Relaxed structures from a DFT study of the reaction B-C + NH3 → B-NH2 + H-C of one molecule with one B-C bond in amorphous SiBCN with 8% H (modelled as Si28B24N54C8H10)

They can include metastable forms, forms that only their symmetry keeps from distorting, and reference structures, such as a clean host or a free molecule. Many lattices were held, and may come from another functional. Learned potentials proposed many of the starting structures, and made any amorphous part.

A cell of the film with the gas or its products, at a minimum along the reaction's path (24 B, 8 C, 13 H, 55 N and 28 Si atoms), relaxed in r2SCAN+rVV10:
128
Lattice="10.8707 -0.2289 -0.0519 -0.2231 10.5665 0.1916 -0.0563 0.1841 11.2328" pbc="T T T"
H 7.153 0.114 0.095
H 8.919 4.251 0.077
N 10.822 -0.009 0.324
Si 5.019 7.085 0.437
N 2.247 1.013 0.619
N 3.303 4.316 0.624
H 2.536 3.667 0.75
Si 8.497 2.107 0.788
N 9.21 3.654 0.853
B 0.86 1.197 0.966
N 6.709 7.332 0.975
N 8.725 8.869 1.053
B 9.375 10.198 1.166
Si 5.691 2.972 1.524
N 6.977 1.923 1.65
N 3.886 6.821 1.629
N 9.006 0.713 1.69
N 4.18 10.118 1.695
Si 3.277 0.823 1.973
N 0.61 2.103 2.027
Si 3.956 5.122 2.03
B 9.315 4.232 2.186
Si 7.117 5.936 2.209
Si 7.59 8.422 2.321
N 4.343 2.172 2.489
C 5.806 4.6 2.451
N 8.71 5.454 2.556
Si 7.627 0.786 2.728
N 6.749 9.771 2.879
B 0.481 3.139 3.033
B 0.663 1.078 3.118
Si 5.053 9.644 3.12
N 10.023 3.472 3.19
Si 3.238 7.166 3.168
H 0.936 7.561 3.223
N 2.85 5.408 3.346
C 2.084 0.506 3.433
N 1.809 8.028 3.474
C 7.386 7.175 3.617
N 4.563 8.155 3.796
N 10.498 0.827 4.037
B 8.534 6.067 4.098
N 5.175 0.198 4.193
N 7.892 1.686 4.175
Si 4.737 1.815 4.184
Si 9.504 2.252 4.265
C 1.495 3.2 4.268
B 2.29 1.892 4.363
B 2.526 4.386 4.387
Si 6.25 4.478 4.409
Si 1.605 9.403 4.472
Si 5.866 7.384 4.618
N 5.252 5.816 4.871
H 10.464 5.843 4.896
N 9.772 6.595 4.85
N 7.837 4.964 4.972
N -0.009 9.454 5.131
B 0.13 0.309 5.249
N 3.399 1.787 5.314
C 5.781 2.864 5.254
H 4.988 10.294 5.292
B 7.082 1.943 5.379
N 3.318 4.481 5.59
B 4.075 5.738 5.652
N 10.063 2.698 5.792
B 0.69 2.737 5.922
Si 10.196 7.888 5.911
N 2.562 9.367 5.911
N 6.117 8.03 6.25
Si 2.826 0.452 6.284
C 0.968 1.094 6.39
B 7.947 5.092 6.44
Si 4.353 3.416 6.475
N 7.695 1.359 6.566
B 7.513 7.657 6.599
H 2.025 4.27 6.729
C 3.715 6.742 6.748
N 8.675 8.523 6.703
H 0.397 4.614 6.845
N 1.088 3.871 6.972
N 0.699 7.564 6.973
Si 2.415 8.002 7.006
Si 9.031 2.448 7.067
B 5.058 7.477 7.065
N 7.669 6.337 7.206
N 8.111 3.903 7.3
N 5.245 4.654 7.435
N 3.94 0.204 7.592
H 0.492 6.78 7.595
B 7.185 1.083 7.88
N 3.583 2.764 7.94
H 1.04 3.545 7.946
Si 0.345 0.691 8.128
B 4.317 5.71 8.077
Si 6.621 3.939 8.163
Si 8.59 9.219 8.315
Si 4.572 1.487 8.545
N 9.922 1.686 8.454
N 5.205 7.11 8.538
N 7.999 0.112 8.617
C 6.282 2.123 8.64
N 2.962 8.577 8.62
N 10.195 9.56 8.718
B 2.758 10.038 8.684
Si 6.992 6.624 8.797
B 3.027 3.655 8.95
H -0.032 9.008 8.874
N 1.829 0.27 9.057
N 3.426 5.03 9.21
B 8.773 1.206 9.282
B 4.179 8.083 9.251
N 6.971 5.061 9.512
N 7.792 8.043 9.467
N 2.086 2.947 9.789
N 4.192 0.854 10.136
B 6.726 2.402 10.118
Si 2.514 1.312 10.219
N 8.089 1.96 10.367
H 1.587 3.489 10.486
B 6.011 4.747 10.539
B 3.754 5.087 10.631
N 4.473 8.513 10.598
N 5.918 3.371 10.987
N 5.048 5.749 10.956
Si 7.448 8.688 11.058
N 6.38 10.049 11.172
H 0.114 10.275 11.202
Si 4.681 10.136 11.261

A cell of the film after the reaction (24 B, 8 C, 13 H, 55 N and 28 Si atoms), relaxed in r2SCAN+rVV10:
128
Lattice="10.8707 -0.2289 -0.0519 -0.2231 10.5665 0.1916 -0.0563 0.1841 11.2328" pbc="T T T"
H 7.156 0.111 0.145
H 8.917 4.25 0.061
N 10.85 -0.024 0.38
Si 5.03 7.094 0.411
N 3.301 4.323 0.618
N 2.26 1.039 0.651
H 2.536 3.674 0.746
Si 8.494 2.108 0.786
N 9.202 3.658 0.841
B 0.875 1.2 1
N 6.71 7.335 0.981
N 8.727 8.876 1.067
B 9.387 10.199 1.192
Si 5.691 2.982 1.529
N 3.892 6.849 1.595
N 9.013 0.724 1.703
N 6.978 1.93 1.658
N 4.186 10.138 1.704
Si 3.286 0.843 1.997
Si 3.97 5.153 2.002
N 0.618 2.114 2.057
B 9.294 4.232 2.174
Si 7.119 5.948 2.214
Si 7.597 8.431 2.336
N 4.339 2.191 2.515
C 5.808 4.611 2.451
N 8.709 5.457 2.554
Si 7.631 0.798 2.736
N 6.756 9.782 2.9
B 0.466 3.177 3.014
Si 3.255 7.203 3.132
H 0.958 7.609 3.138
Si 5.059 9.659 3.125
B 0.672 1.105 3.16
N 9.989 3.456 3.174
N 2.875 5.464 3.322
N 1.827 8.078 3.401
C 2.09 0.544 3.462
C 7.405 7.182 3.626
N 4.586 8.16 3.78
N 10.53 0.852 4.105
B 8.544 6.062 4.108
N 5.153 0.207 4.205
N 7.901 1.684 4.189
Si 4.712 1.824 4.212
Si 9.507 2.25 4.278
C 1.451 3.316 4.274
B 2.579 4.441 4.345
B 2.241 1.943 4.418
Si 6.258 4.473 4.421
Si 1.613 9.405 4.451
Si 5.885 7.399 4.62
N 5.293 5.831 4.873
N 9.775 6.579 4.867
N 7.849 4.953 4.982
H 10.419 5.801 5.029
N -0.014 9.429 5.083
B 0.135 0.262 5.279
C 5.779 2.85 5.274
H 5.022 10.295 5.296
N 3.346 1.792 5.359
B 7.105 1.96 5.394
N 3.384 4.468 5.519
B 4.111 5.73 5.632
B 0.544 3.626 5.657
N 10.085 2.818 5.776
Si 10.205 7.88 5.907
N 2.607 9.317 5.865
Si 2.86 0.367 6.292
N 6.116 8.045 6.257
C 0.987 0.794 6.526
Si 4.323 3.405 6.486
B 7.963 5.099 6.453
N 7.767 1.407 6.573
H 1.019 1.889 6.572
B 7.516 7.671 6.608
N 0.965 4.425 6.739
C 3.717 6.715 6.738
N 8.69 8.531 6.724
H 1.891 4.825 6.794
N 0.701 7.586 6.968
Si 2.417 7.976 6.988
Si 9.1 2.488 7.094
B 5.054 7.466 7.061
N 7.662 6.346 7.208
N 8.141 3.921 7.332
N 5.238 4.637 7.438
H 0.52 6.701 7.444
N 3.936 0.178 7.627
H 0.404 4.489 7.58
B 7.215 1.097 7.868
N 3.557 2.751 7.942
B 4.305 5.693 8.071
Si 6.623 3.935 8.16
Si 0.345 0.567 8.258
Si 8.577 9.195 8.349
N 9.956 1.639 8.468
N 5.197 7.095 8.532
N 7.999 0.108 8.608
Si 4.564 1.492 8.553
C 6.285 2.117 8.627
N 2.957 8.55 8.608
B 2.753 10.007 8.721
Si 6.975 6.617 8.799
B 2.961 3.647 8.926
N 10.154 9.485 8.881
H -0.097 8.913 9.046
N 1.842 0.211 9.154
N 3.401 5.021 9.199
B 4.18 8.076 9.238
B 8.779 1.191 9.284
N 6.965 5.055 9.512
N 7.758 8.033 9.482
N 2.069 2.934 9.8
B 6.726 2.394 10.111
N 4.207 0.881 10.156
Si 2.527 1.324 10.252
N 8.092 1.951 10.364
H 1.543 3.475 10.478
B 6.004 4.741 10.534
B 3.742 5.084 10.612
N 4.493 8.53 10.576
N 5.041 5.748 10.945
N 5.918 3.364 10.986
Si 7.447 8.691 11.073
N 6.387 10.058 11.193
Si 4.688 10.15 11.264
H 0.15 10.253 11.273

A cell of the film after the reaction (24 B, 8 C, 13 H, 55 N and 28 Si atoms), relaxed in r2SCAN+rVV10:
128
Lattice="10.8707 -0.2289 -0.0519 -0.2231 10.5665 0.1916 -0.0563 0.1841 11.2328" pbc="T T T"
H 8.958 4.248 0.108
H 7.196 0.072 0.228
N 10.845 -0.081 0.301
Si 5.072 7.114 0.393
N 2.279 0.942 0.617
N 3.276 4.385 0.615
Si 8.525 2.1 0.807
H 2.473 3.788 0.766
B 0.889 1.114 0.925
N 9.247 3.644 0.878
N 6.75 7.312 0.976
N 8.759 8.841 1.072
B 9.402 10.169 1.168
Si 5.723 2.974 1.551
N 3.931 6.925 1.574
N 9.033 0.689 1.688
N 7.023 1.943 1.702
N 4.244 10.118 1.691
N 0.55 2.042 1.936
Si 3.324 0.801 1.951
Si 4.021 5.22 1.95
B 9.358 4.223 2.216
Si 7.158 5.934 2.212
Si 7.626 8.423 2.342
C 5.832 4.621 2.441
N 4.375 2.157 2.484
N 8.745 5.439 2.582
Si 7.69 0.8 2.766
B 0.549 3.151 2.846
N 6.808 9.781 2.922
B 0.674 1.088 3.082
Si 3.298 7.258 3.121
Si 5.111 9.67 3.128
N 10.11 3.463 3.199
H 0.99 7.588 3.18
N 2.968 5.541 3.296
C 2.103 0.51 3.382
N 1.846 8.081 3.439
C 7.424 7.171 3.623
N 4.62 8.184 3.795
C 1.72 3.289 3.882
N 10.596 0.896 4.078
B 8.571 6.063 4.113
N 5.194 0.212 4.209
N 7.967 1.7 4.214
Si 4.746 1.824 4.188
B 2.345 1.899 4.219
B 2.712 4.462 4.225
Si 9.582 2.283 4.322
Si 6.278 4.486 4.413
Si 1.613 9.432 4.455
Si 5.909 7.398 4.622
H 1.177 3.551 4.815
N 5.311 5.835 4.883
H 10.5 5.865 4.924
N 9.801 6.609 4.859
N 7.878 4.949 4.983
N -0.004 9.486 5.13
C 5.796 2.862 5.249
B 0.155 0.333 5.285
N 3.347 1.802 5.276
H 4.994 10.3 5.304
B 7.1 1.932 5.391
N 3.373 4.488 5.494
B 4.107 5.752 5.622
N 10.041 2.645 5.908
Si 10.218 7.905 5.919
N 2.559 9.402 5.901
Si 2.812 0.484 6.295
N 6.143 8.04 6.258
C 0.943 1.055 6.503
B 0.526 2.615 6.475
Si 4.35 3.436 6.45
B 7.956 5.078 6.454
N 7.656 1.32 6.59
B 7.534 7.652 6.609
C 3.726 6.75 6.719
N 8.696 8.52 6.722
H 0.509 4.628 6.801
N 1.058 3.803 7.019
H 2.038 4.024 7.031
N 0.72 7.586 6.97
Si 2.433 8.016 6.985
Si 8.963 2.417 7.143
B 5.074 7.471 7.052
N 7.681 6.327 7.212
N 8.073 3.885 7.315
N 5.236 4.655 7.423
H 0.53 6.763 7.547
N 3.933 0.219 7.587
B 7.147 1.055 7.906
N 3.579 2.769 7.912
B 4.306 5.709 8.062
Si 0.327 0.631 8.234
Si 6.591 3.931 8.174
Si 8.573 9.197 8.339
Si 4.569 1.501 8.536
N 9.878 1.613 8.511
N 5.212 7.092 8.521
N 7.948 0.075 8.642
N 2.991 8.578 8.6
C 6.276 2.125 8.666
B 2.77 10.031 8.686
Si 6.989 6.606 8.798
N 10.168 9.51 8.804
B 2.993 3.65 8.931
H -0.073 8.942 8.932
N 1.84 0.226 9.099
N 3.417 5.03 9.193
B 4.211 8.089 9.218
B 8.726 1.158 9.324
N 6.952 5.046 9.518
N 7.786 8.016 9.481
N 2.147 2.917 9.828
N 4.224 0.843 10.126
B 6.713 2.392 10.149
Si 2.55 1.292 10.228
N 8.068 1.936 10.401
H 1.585 3.444 10.486
N 4.553 8.538 10.544
B 6.003 4.736 10.553
B 3.736 5.109 10.608
N 5.917 3.364 11.017
N 5.045 5.749 10.965
Si 7.482 8.668 11.076
N 6.432 10.04 11.228
Si 4.734 10.141 11.249
H 0.114 10.177 11.195

A cell of the film with the gas or its products, at a minimum along the reaction's path (24 B, 8 C, 13 H, 55 N and 28 Si atoms), relaxed in r2SCAN+rVV10:
128
Lattice="10.8707 -0.2289 -0.0519 -0.2231 10.5665 0.1916 -0.0563 0.1841 11.2328" pbc="T T T"
H 8.927 4.375 0.052
N 10.821 0.097 0.319
Si 4.981 7.194 0.43
N 2.24 1.141 0.626
N 3.296 4.409 0.612
H 2.542 3.743 0.713
Si 8.491 2.241 0.76
N 9.217 3.784 0.832
B 0.852 1.306 0.961
N 6.669 7.477 0.962
N 8.695 9.002 1.039
B 9.362 10.322 1.149
Si 5.681 3.085 1.503
N 6.982 2.057 1.637
N 3.848 6.911 1.622
N 9.013 0.849 1.671
N 4.17 10.214 1.679
Si 3.28 0.921 1.964
N 0.58 2.215 2.019
Si 3.923 5.213 2.03
B 9.315 4.373 2.156
Si 7.09 6.053 2.19
Si 7.559 8.556 2.305
C 5.786 4.707 2.441
N 4.351 2.264 2.496
N 8.684 5.574 2.538
Si 7.65 0.936 2.715
N 6.744 9.922 2.88
B 0.478 3.262 3.003
B 0.625 1.196 3.108
Si 5.047 9.744 3.106
N 10.051 3.645 3.167
Si 3.204 7.258 3.162
N 2.803 5.495 3.344
H 0.905 7.63 3.292
C 2.049 0.597 3.399
N 1.779 8.121 3.491
C 7.362 7.292 3.588
N 4.546 8.248 3.772
N 10.474 0.997 4.062
B 8.512 6.192 4.083
N 5.105 0.251 4.208
Si 4.756 1.9 4.197
N 7.91 1.875 4.158
B 2.318 1.964 4.287
Si 9.506 2.481 4.282
C 1.484 3.255 4.262
B 2.486 4.487 4.417
Si 6.235 4.565 4.41
Si 1.581 9.513 4.463
Si 5.841 7.449 4.578
N 5.209 5.891 4.84
N 9.751 6.721 4.832
N 7.821 5.086 4.973
H 10.394 5.934 4.962
N -0.036 9.586 5.126
B 0.091 0.431 5.245
H 4.509 10.295 5.192
N 3.385 1.876 5.274
C 5.783 2.949 5.284
B 7.152 2.078 5.417
N 3.267 4.587 5.6
B 4.033 5.834 5.632
B 0.652 2.681 5.656
N 10.179 2.963 5.814
Si 10.181 8.004 5.903
N 2.548 9.51 5.906
N 6.124 8.032 6.206
Si 2.76 0.606 6.269
C 0.951 1.232 6.374
Si 4.305 3.554 6.491
B 7.953 5.212 6.45
N 7.85 1.553 6.568
B 7.527 7.736 6.595
C 3.7 6.849 6.734
N 8.659 8.646 6.712
H 6.53 9.959 6.653
N 0.704 7.656 6.916
B 5.06 7.524 7.045
Si 2.407 8.118 6.987
Si 9.114 2.639 7.096
N 7.696 6.446 7.227
N 8.14 4.048 7.32
H 5.039 10.486 7.281
N 5.237 4.765 7.442
H 0.549 6.745 7.357
N 6.071 10.359 7.474
N 3.825 0.405 7.6
B 7.141 1.014 7.81
N 3.504 2.918 7.934
Si 0.347 0.864 8.139
B 4.291 5.814 8.076
Si 6.626 4.027 8.154
H 6.071 9.644 8.207
Si 8.666 9.322 8.354
N 9.993 1.884 8.472
N 5.201 7.238 8.53
Si 4.523 1.691 8.572
C 6.269 2.197 8.612
N 2.958 8.729 8.591
N 8.171 0.233 8.689
N 10.284 9.662 8.654
B 2.708 10.189 8.696
Si 7.001 6.723 8.803
H 0.093 9.14 8.789
B 2.914 3.813 8.919
N 1.804 0.424 9.075
N 3.383 5.17 9.204
B 4.148 8.2 9.244
B 8.85 1.358 9.271
N 6.956 5.165 9.509
N 7.801 8.145 9.464
N 2.034 3.094 9.803
N 4.159 0.987 10.136
B 6.729 2.519 10.074
Si 2.485 1.475 10.227
N 8.101 2.108 10.337
H 1.491 3.631 10.47
B 5.992 4.856 10.527
B 3.734 5.199 10.617
N 4.42 8.624 10.597
N 5.03 5.863 10.943
N 5.902 3.475 10.964
Si 7.428 8.821 11.036
H 7.084 0.466 11.072
N 6.345 10.173 11.095
Si 4.651 10.255 11.241
H 0.116 10.383 11.197

A cell of the film after the reaction (24 B, 8 C, 13 H, 55 N and 28 Si atoms), relaxed in r2SCAN+rVV10:
128
Lattice="10.8707 -0.2289 -0.0519 -0.2231 10.5665 0.1916 -0.0563 0.1841 11.2328" pbc="T T T"
H 8.924 4.344 0.045
N 10.839 0.059 0.338
Si 4.948 7.201 0.434
N 2.253 1.151 0.629
N 3.278 4.396 0.601
Si 8.493 2.202 0.748
H 2.539 3.713 0.702
N 9.216 3.747 0.821
B 0.862 1.288 0.966
N 6.645 7.464 0.972
N 8.698 8.969 1.058
B 9.376 10.285 1.159
Si 5.694 3.082 1.54
N 6.985 2.033 1.634
N 3.817 6.897 1.621
N 9.017 0.818 1.666
N 4.183 10.211 1.669
Si 3.289 0.911 1.965
N 0.57 2.193 2.022
Si 3.901 5.198 2.021
B 9.301 4.34 2.148
Si 7.077 6.039 2.19
Si 7.554 8.54 2.321
N 4.358 2.255 2.511
C 5.773 4.7 2.454
N 8.666 5.539 2.53
Si 7.654 0.912 2.703
N 6.74 9.908 2.892
B 0.472 3.241 3.005
B 0.62 1.179 3.115
Si 5.041 9.727 3.101
N 10.041 3.62 3.166
Si 3.187 7.239 3.163
N 2.78 5.474 3.337
H 0.889 7.61 3.292
C 2.044 0.579 3.397
N 1.763 8.102 3.493
C 7.356 7.27 3.587
N 4.537 8.23 3.757
N 10.471 0.982 4.077
N 7.905 1.858 4.144
B 8.502 6.171 4.08
N 5.069 0.213 4.217
Si 4.749 1.873 4.211
B 2.312 1.942 4.292
Si 9.51 2.465 4.295
C 1.476 3.232 4.264
B 2.474 4.468 4.412
Si 6.214 4.561 4.408
Si 1.568 9.496 4.459
Si 5.829 7.431 4.571
N 5.18 5.879 4.818
N 9.748 6.692 4.816
H 10.395 5.907 4.932
N 7.801 5.078 4.978
N -0.048 9.566 5.127
H 4.325 10.26 5.123
B 0.086 0.409 5.259
N 3.379 1.857 5.279
C 5.788 2.933 5.291
B 7.151 2.077 5.383
N 3.252 4.575 5.596
B 4.019 5.823 5.631
B 0.652 2.665 5.667
N 10.186 2.977 5.828
Si 10.183 7.968 5.895
N 2.54 9.493 5.894
N 6.118 7.991 6.188
Si 2.768 0.581 6.287
C 0.942 1.21 6.388
H 5.676 10.25 6.417
N 7.924 1.544 6.525
Si 4.291 3.55 6.491
B 7.93 5.213 6.452
B 7.512 7.729 6.594
C 3.689 6.846 6.73
N 8.684 8.593 6.729
N 0.704 7.62 6.894
B 5.054 7.522 7.035
Si 2.396 8.106 6.983
Si 9.127 2.668 7.12
N 7.674 6.437 7.243
N 8.091 4.035 7.319
H 0.561 6.706 7.329
N 6.111 10.34 7.319
B 7.505 0.471 7.365
N 5.205 4.809 7.405
N 3.808 0.354 7.613
N 3.501 2.892 7.91
H 5.767 9.685 8
H 6.873 1.925 8.104
B 4.254 5.827 8.052
Si 0.347 0.832 8.157
Si 6.578 4.134 8.174
Si 8.719 9.192 8.388
Si 4.524 1.633 8.527
N 9.961 1.856 8.479
N 5.193 7.27 8.526
N 8.207 0.131 8.606
N 2.913 8.698 8.602
C 6.158 2.428 8.717
N 10.321 9.605 8.678
B 2.686 10.165 8.7
Si 6.979 6.749 8.816
B 2.92 3.79 8.898
H 0.166 9.121 8.852
N 1.796 0.411 9.108
B 8.801 1.311 9.23
N 3.376 5.154 9.189
B 4.127 8.203 9.241
N 6.934 5.207 9.533
N 7.854 8.082 9.514
N 2.038 3.081 9.788
N 4.182 0.994 10.131
B 6.715 2.579 10.133
Si 2.507 1.473 10.228
N 8.068 2.044 10.327
H 1.504 3.628 10.453
B 5.978 4.887 10.56
B 3.713 5.192 10.607
N 4.395 8.628 10.6
N 4.994 5.875 10.944
H 7.108 0.445 10.992
N 5.933 3.523 11.034
Si 7.43 8.781 11.06
N 6.364 10.144 11.072
Si 4.665 10.253 11.226
H 0.14 10.353 11.21

A cell of the film with the gas or its products, at a minimum along the reaction's path (24 B, 8 C, 13 H, 55 N and 28 Si atoms), relaxed in r2SCAN+rVV10:
128
Lattice="10.8446 0.0363 -0.2325 0.0377 11.1321 0.0623 -0.2344 0.0622 10.9848" pbc="T T T"
N 6.231 0.481 0.019
H 8.756 0.999 0.137
N 4.55 4.101 0.064
N 8.046 6.827 0.167
N 4.049 1.289 0.35
Si 3.361 2.852 0.334
B 2.203 7.222 0.257
N 8.37 1.854 0.524
C 7.312 4.077 0.513
N 3.606 7.704 0.454
B 5.786 4.58 0.819
H 9.025 9.333 0.842
N 1.146 7.985 0.953
C 1.281 11.063 0.987
H 0.28 7.463 1.091
B 6.206 9.037 1.257
Si 5.229 0.39 1.411
Si 7.263 6.695 1.648
N 5.723 5.744 1.706
N 5.067 9.822 1.721
Si 1.207 9.447 1.929
N 2.585 2.622 1.953
B 8.059 4.276 1.972
Si 3.92 8.532 2.043
Si 1.545 1.269 2.061
Si 7.751 1.658 2.132
N 6.957 8.292 2.251
N 8.563 0.223 2.514
N 8.201 5.612 2.545
N 6.086 1.209 2.614
H 2.704 5.173 2.738
N 2.656 9.353 2.811
N 10.79 9.666 2.837
N 8.356 3.146 2.864
H 7.988 10.67 3.016
Si 10.095 0.088 3.202
N 3.489 4.742 3.225
Si 4.859 5.746 3.192
N 0.33 1.445 3.251
N 4.368 7.387 3.314
Si 3.247 3.089 3.548
B 6.697 8.336 3.684
Si 7.632 5.764 4.136
Si 5.33 0.91 4.191
B 2.798 9.98 4.164
C 3.607 0.128 4.44
B 0.618 2.306 4.417
N 4.678 2.577 4.441
N 6.007 5.117 4.395
N 7.381 7.399 4.5
N 5.685 9.046 4.479
Si 8.736 3.318 4.58
B 4.61 8.102 4.581
N 2.007 2.627 4.693
Si 0.038 9.239 4.81
H 10.413 6.989 4.944
N 8.877 5.01 4.993
C 9.973 10.868 5.017
N 10.376 2.716 5.184
N 10.071 7.911 5.195
N 6.701 11.124 5.245
N 7.266 2.818 5.308
Si 5.748 3.665 5.29
C 1.791 9.117 5.262
H 6.956 7.424 5.427
B 6.063 9.858 5.597
Si 2.749 1.312 5.705
H 2.603 4.07 5.654
N 3.931 7.898 5.814
Si 8.374 10.842 5.824
B 2.484 7.878 5.98
H 7.319 2.161 6.073
N 2.867 4.894 6.199
B 9.052 7.955 6.186
N 1.362 0.383 6.274
Si 10.527 0.99 6.303
B 8.895 5.33 6.394
B 1.994 10.174 6.369
N 8.438 9.238 6.56
N 8.815 0.915 6.949
N 5.063 3.816 6.926
B 1.825 5.593 6.919
N 8.696 6.675 6.895
Si 10.656 3.58 6.959
N 5.868 9.407 7.018
N 9.077 4.124 7.218
B 3.872 4.642 7.201
N 2.104 7.016 7.163
Si 4.319 8.785 7.261
N 3.073 9.98 7.303
B 4.87 2.453 7.448
H 5.672 0.615 7.501
C 3.367 1.814 7.489
N 6.012 1.571 7.607
N 0.873 4.805 7.748
N 0.265 2.097 7.872
Si 7.398 9.28 7.879
Si 7.658 1.309 8.197
B 8.159 6.67 8.238
B 3.173 6.787 8.184
Si 3.259 0.125 8.294
B 8.329 4.054 8.452
Si 1.794 2.075 8.628
C 3.47 5.278 8.649
N 4.035 7.852 8.656
N 7.957 5.371 8.907
N 7.748 7.918 8.852
N 7.467 10.745 8.884
N 7.969 2.8 9.164
N 1.878 0.446 9.326
Si 1.833 4.838 9.3
N 4.596 10.983 9.349
B 4.403 5.082 9.897
Si 6.13 10.439 9.929
N 1.958 3.2 9.974
N 5.467 6.055 10.03
Si 4.736 7.64 10.226
Si 7.106 5.591 10.337
H 8.767 10.025 10.272
B 4.706 0.784 10.364
B 7.584 8.13 10.354
N 1.441 6.105 10.473
B 1.513 0.18 10.591
B 7.68 2.917 10.638
H 0.424 6.116 10.59
H 9.712 8.715 10.631
C 6.14 8.799 10.704
N 8.809 9.158 10.826

A cell of the film with the gas or its products, at a minimum along the reaction's path (24 B, 8 C, 13 H, 55 N and 28 Si atoms), relaxed in r2SCAN+rVV10:
128
Lattice="10.8446 0.0363 -0.2325 0.0377 11.1321 0.0623 -0.2344 0.0622 10.9848" pbc="T T T"
N 6.2 0.453 0.067
N 4.496 4.087 0.092
H 8.709 0.964 0.183
N 7.957 6.835 0.16
B 2.142 7.186 0.331
N 4.032 1.285 0.388
Si 3.304 2.824 0.352
C 7.265 4.054 0.545
N 3.538 7.688 0.507
N 8.328 1.828 0.56
B 5.726 4.564 0.85
C 1.16 11.006 0.912
N 1.085 7.95 1.031
H 0.187 7.474 1.128
B 6.166 9.021 1.296
Si 5.187 0.384 1.449
N 5.674 5.734 1.731
Si 7.204 6.686 1.676
N 5.03 9.807 1.753
Si 1.428 1.251 1.945
N 2.509 2.592 1.954
B 8.016 4.264 2
Si 1.13 9.464 1.964
Si 3.863 8.545 2.092
Si 7.711 1.639 2.172
N 6.907 8.271 2.282
N 8.528 0.227 2.583
N 8.166 5.611 2.554
N 6.052 1.189 2.655
H 2.658 5.148 2.755
N 2.606 9.395 2.832
N 8.312 3.141 2.89
N 10.742 9.633 2.901
H 7.958 10.625 2.999
Si 10.062 0.061 3.236
N 0.303 1.407 3.241
N 3.449 4.711 3.227
Si 4.805 5.737 3.22
N 4.306 7.38 3.354
Si 3.197 3.052 3.548
B 6.666 8.324 3.719
Si 5.298 0.896 4.233
Si 7.599 5.757 4.155
B 2.771 9.99 4.202
B 0.593 2.27 4.412
N 5.971 5.114 4.411
C 3.606 0.107 4.511
N 4.639 2.57 4.456
N 7.367 7.393 4.53
N 5.654 9.028 4.515
Si 8.7 3.299 4.604
B 4.574 8.092 4.621
N 1.971 2.606 4.704
Si 0.014 9.231 4.857
N 8.837 4.997 5.019
H 10.389 6.978 5.001
C 9.951 10.855 5.063
N 10.343 2.691 5.191
N 7.226 2.808 5.333
Si 5.706 3.657 5.304
N 10.058 7.901 5.265
C 1.768 9.111 5.297
N 6.686 11.103 5.288
H 6.945 7.418 5.458
B 6.027 9.85 5.63
Si 2.735 1.312 5.736
H 2.558 4.076 5.658
N 3.902 7.89 5.86
Si 8.354 10.831 5.866
B 2.455 7.876 6.012
H 7.271 2.162 6.109
N 2.821 4.89 6.218
B 9.034 7.944 6.243
N 1.339 0.383 6.278
Si 10.511 0.993 6.32
B 8.863 5.31 6.419
B 1.972 10.178 6.393
N 8.429 9.225 6.635
N 5.03 3.815 6.944
B 1.779 5.59 6.942
N 8.673 6.655 6.938
N 8.798 0.903 6.992
Si 10.631 3.569 6.979
N 5.83 9.398 7.054
N 9.044 4.105 7.243
B 3.827 4.628 7.218
N 2.061 7.015 7.195
Si 4.274 8.79 7.304
N 3.014 9.968 7.37
H 5.641 0.617 7.544
C 3.348 1.819 7.514
B 4.845 2.449 7.474
N 5.994 1.569 7.645
N 0.821 4.816 7.77
N 0.249 2.096 7.891
Si 7.35 9.29 7.917
Si 7.637 1.29 8.234
B 3.135 6.772 8.209
Si 3.213 0.143 8.346
B 8.117 6.629 8.259
B 8.297 4.024 8.475
Si 1.772 2.066 8.688
C 3.424 5.267 8.671
N 3.98 7.843 8.697
N 7.903 5.344 8.928
N 7.651 7.881 8.876
H 1.066 9.281 8.944
N 7.458 10.722 8.933
H 10.444 9.995 9.082
N 7.95 2.78 9.201
Si 1.782 4.836 9.324
N 1.884 0.507 9.372
N 4.581 10.979 9.37
N 0.496 9.655 9.716
B 4.346 5.061 9.925
N 1.902 3.222 10.008
Si 6.115 10.44 9.963
N 5.412 6.039 10.067
Si 4.639 7.619 10.273
B 7.254 7.921 10.259
B 4.672 0.762 10.402
Si 7.048 5.532 10.361
H 0.321 8.895 10.399
B 1.195 10.922 10.43
N 1.384 6.11 10.498
H 0.369 6.096 10.636
B 7.647 2.89 10.673
C 6.061 8.786 10.726
